Relaxed structures: LaGaSbBi

In LaGaSbBi, one Bi atom in 8 was replaced by P, Ge or Sn. All runs used one cell of 32 atoms, in which the atoms and the lattice relaxed.

LaGaSbBi (P21), relaxed in PBEsol:
{"group": "P2_1", "cell": {"a": 4.372, "b": 4.453, "c": 11.67, "beta": 100.71}, "sites": [["Bi", "2a", 0.2497, 0.7494, 0.4991], ["Ga", "2a", 0.1494, 0.5017, 0.0002], ["La", "2a", 0.1344, 0.2495, 0.2676], ["Sb", "2a", 0.4112, 0.2494, 0.8239]]}

LaGaSbBi (P21), relaxed in r2SCAN:
{"group": "P2_1", "cell": {"a": 4.435, "b": 4.476, "c": 11.903, "beta": 100.5}, "sites": [["Bi", "2a", 0.2558, 0.7487, 0.4998], ["Ga", "2a", 0.148, 0.5022, 0.0003], ["La", "2a", 0.1324, 0.2495, 0.2668], ["Sb", "2a", 0.4141, 0.2496, 0.8282]]}

P substituting for Bi in LaGaSbBi (P21), 1 in 8, relaxed in PBEsol:
32
Lattice="-0.0006 -0.0003 8.8443 8.6496 -0.0061 -4.4227 2.1545 11.4537 -4.4227" pbc="T T T"
Ga 7.121 11.432 -6.606
Sb 8.623 9.401 -5.524
Ga 10.147 11.435 -4.434
Sb 6.478 1.984 -3.335
La 6.484 8.344 -3.257
La 2.159 8.378 -3.319
Bi 4.418 5.714 -3.192
Bi 8.538 5.711 -3.184
Ga 7.102 11.441 -2.189
La 4.382 3.101 -1.111
La 8.587 3.1 -1.104
Bi 2.074 5.746 -1.109
P 6.495 5.711 -1.11
Sb 8.661 9.442 -1.112
Sb 4.306 9.454 -1.105
Ga 3.661 0.004 0.017
Bi 4.416 5.712 0.972
Bi 8.536 5.716 0.969
La 6.477 8.347 1.04
Sb 2.158 2.046 1.104
Sb 6.488 1.987 1.121
La 2.159 8.375 1.104
Ga 0.648 0.021 2.208
Ga 2.826 11.45 2.19
La 4.327 3.076 3.312
La 8.641 3.071 3.317
Bi 2.259 5.748 3.314
Bi 6.487 5.729 3.313
Sb 4.341 9.419 3.309
Ga 8.035 -0.007 4.408
Ga 3.668 0.015 4.45
Sb 2.158 2.051 5.527

P substituting for Bi in LaGaSbBi (P21), 1 in 8, relaxed in r2SCAN:
32
Lattice="-0.0019 0.0321 8.8878 8.785 -0.0167 -4.4458 2.1964 11.6809 -4.4028" pbc="T T T"
Ga 7.235 11.659 -6.615
Sb 8.764 9.643 -5.506
Ga 5.924 11.678 -4.403
Ga 10.32 11.672 -4.411
Sb 6.582 1.985 -3.349
Bi 4.474 5.828 -3.253
Bi 8.714 5.826 -3.255
La 2.191 8.564 -3.285
La 6.591 8.516 -3.224
Ga 7.216 11.68 -2.177
La 4.438 3.145 -1.126
La 8.727 3.155 -1.118
Sb 4.382 9.692 -1.068
Sb 8.796 9.688 -1.074
Bi 2.115 5.87 -1.041
P 6.6 5.871 -0.967
Bi 4.51 5.832 0.943
Bi 8.679 5.839 0.944
Sb 2.195 2.035 1.107
Sb 6.588 2 1.116
La 6.585 8.542 1.104
La 2.2 8.576 1.158
Ga 0.649 0.028 2.222
Ga 2.862 11.701 2.253
La 4.391 3.138 3.319
La 8.781 3.136 3.322
Bi 2.294 5.889 3.402
Bi 6.593 5.859 3.396
Sb 4.408 9.68 3.373
Ga 8.15 0.017 4.435
Ga 3.731 0.025 4.457
Sb 2.189 2.055 5.548

Ge substituting for Bi in LaGaSbBi (P21), 1 in 8, relaxed in PBEsol:
32
Lattice="0.001 -0.0004 8.8064 8.6945 0.0009 -4.4022 2.1743 11.4895 -4.4035" pbc="T T T"
Ga 7.17 11.482 -6.594
Sb 8.681 9.456 -5.499
Ga 10.215 11.481 -4.415
Sb 6.519 2.007 -3.315
La 2.174 8.415 -3.302
La 6.52 8.403 -3.265
Bi 4.433 5.761 -3.173
Bi 8.607 5.758 -3.175
La 4.387 3.088 -1.1
La 8.658 3.089 -1.101
Ge 6.524 5.642 -1.1
Bi 2.088 5.756 -1.102
Sb 4.336 9.483 -1.099
Sb 8.706 9.47 -1.101
Ga 3.692 0.003 0.011
Ga 10.226 11.489 -0.012
Bi 4.431 5.757 0.975
Bi 8.604 5.761 0.971
Sb 2.176 2.033 1.102
Sb 6.525 2.008 1.114
La 2.174 8.411 1.101
La 6.519 8.403 1.064
Ga 0.652 0.014 2.191
Ga 5.001 0 2.216
La 4.352 3.084 3.302
La 8.696 3.08 3.304
Bi 6.526 5.737 3.303
Bi 2.266 5.757 3.304
Sb 4.362 9.468 3.299
Ga 3.687 0.012 4.412
Sb 2.175 2.038 5.505
Ga 0.662 0.003 6.592

Ge substituting for Bi in LaGaSbBi (P21), 1 in 8, relaxed in r2SCAN:
32
Lattice="0.0017 0.0015 8.8694 8.7997 -0.0002 -4.433 2.2001 11.7284 -4.4322" pbc="T T T"
Ga 7.246 11.718 -6.645
Sb 8.788 9.706 -5.535
Ga 10.349 11.722 -4.438
Sb 6.597 2 -3.34
La 2.2 8.598 -3.322
La 6.6 8.581 -3.286
Bi 4.489 5.884 -3.199
Bi 8.714 5.879 -3.202
Ga 7.249 11.726 -2.207
La 4.444 3.149 -1.108
La 8.756 3.151 -1.108
Ge 6.6 5.759 -1.099
Bi 2.117 5.875 -1.103
Sb 4.39 9.729 -1.105
Sb 8.81 9.72 -1.104
Ga 3.746 0.002 0.007
Ga 10.36 11.728 -0.002
Bi 4.487 5.879 0.98
Bi 8.711 5.884 0.977
Sb 2.202 2.025 1.109
Sb 6.602 2.002 1.124
La 2.202 8.596 1.113
La 6.599 8.58 1.075
Ga 0.653 0.016 2.212
La 4.4 3.14 3.326
La 8.803 3.136 3.327
Bi 2.287 5.878 3.333
Bi 6.603 5.851 3.334
Sb 4.414 9.715 3.326
Ga 3.743 0.01 4.442
Sb 2.201 2.031 5.542
Ga 0.661 0.005 6.644

Sn substituting for Bi in LaGaSbBi (P21), 1 in 8, relaxed in PBEsol:
32
Lattice="0.0041 -0.0004 8.843 8.741 0.002 -4.4174 2.1861 11.4888 -4.421" pbc="T T T"
Ga 7.213 11.487 -6.629
Sb 8.74 9.466 -5.52
Ga 5.907 11.487 -4.41
Ga 10.274 11.488 -4.421
Sb 6.556 2.027 -3.315
Bi 4.414 5.749 -3.257
Bi 8.702 5.746 -3.257
La 2.186 8.42 -3.315
La 6.555 8.421 -3.301
La 4.378 3.071 -1.102
La 8.737 3.07 -1.104
Sn 6.557 5.721 -1.102
Bi 2.145 5.75 -1.106
Sb 4.367 9.472 -1.103
Sb 8.749 9.46 -1.099
Ga 10.268 11.489 -0.001
Sb 2.188 2.02 1.107
Sb 6.556 2.027 1.11
Bi 4.414 5.746 1.052
Bi 8.702 5.748 1.05
La 2.188 8.416 1.106
La 6.56 8.42 1.097
Ga 0.654 0.003 2.203
Ga 5.044 0.001 2.221
La 4.374 3.073 3.318
La 8.745 3.07 3.319
Bi 6.56 5.742 3.319
Bi 2.228 5.751 3.317
Sb 4.378 9.473 3.316
Ga 3.714 0.005 4.422
Sb 2.189 2.025 5.527
Ga 0.657 0.002 6.629

Sn substituting for Bi in LaGaSbBi (P21), 1 in 8, relaxed in r2SCAN:
32
Lattice="0.0035 0.0013 8.9014 8.8484 -0.0013 -4.4472 2.21 11.731 -4.4481" pbc="T T T"
Ga 7.288 11.725 -6.672
Sb 8.844 9.714 -5.554
Ga 5.983 11.728 -4.438
Ga 10.406 11.729 -4.449
Sb 6.636 2.012 -3.342
Bi 4.465 5.871 -3.281
Bi 8.806 5.864 -3.282
La 2.211 8.606 -3.334
La 6.634 8.602 -3.318
Ga 7.3 11.729 -2.214
La 4.437 3.127 -1.109
La 8.835 3.127 -1.112
Sn 6.637 5.846 -1.105
Bi 2.174 5.869 -1.108
Sb 4.416 9.725 -1.109
Sb 8.856 9.714 -1.104
Sb 2.214 2.015 1.113
Sb 6.636 2.013 1.121
Bi 4.465 5.866 1.055
Bi 8.807 5.87 1.053
La 2.213 8.602 1.117
La 6.638 8.602 1.102
Ga 0.655 0.005 2.219
La 4.425 3.129 3.341
La 8.852 3.126 3.34
Bi 2.255 5.871 3.343
Bi 6.64 5.863 3.346
Sb 4.428 9.721 3.339
Ga 8.194 0.001 4.449
Ga 3.767 0.004 4.454
Sb 2.215 2.02 5.563
Ga 0.658 0.002 6.672
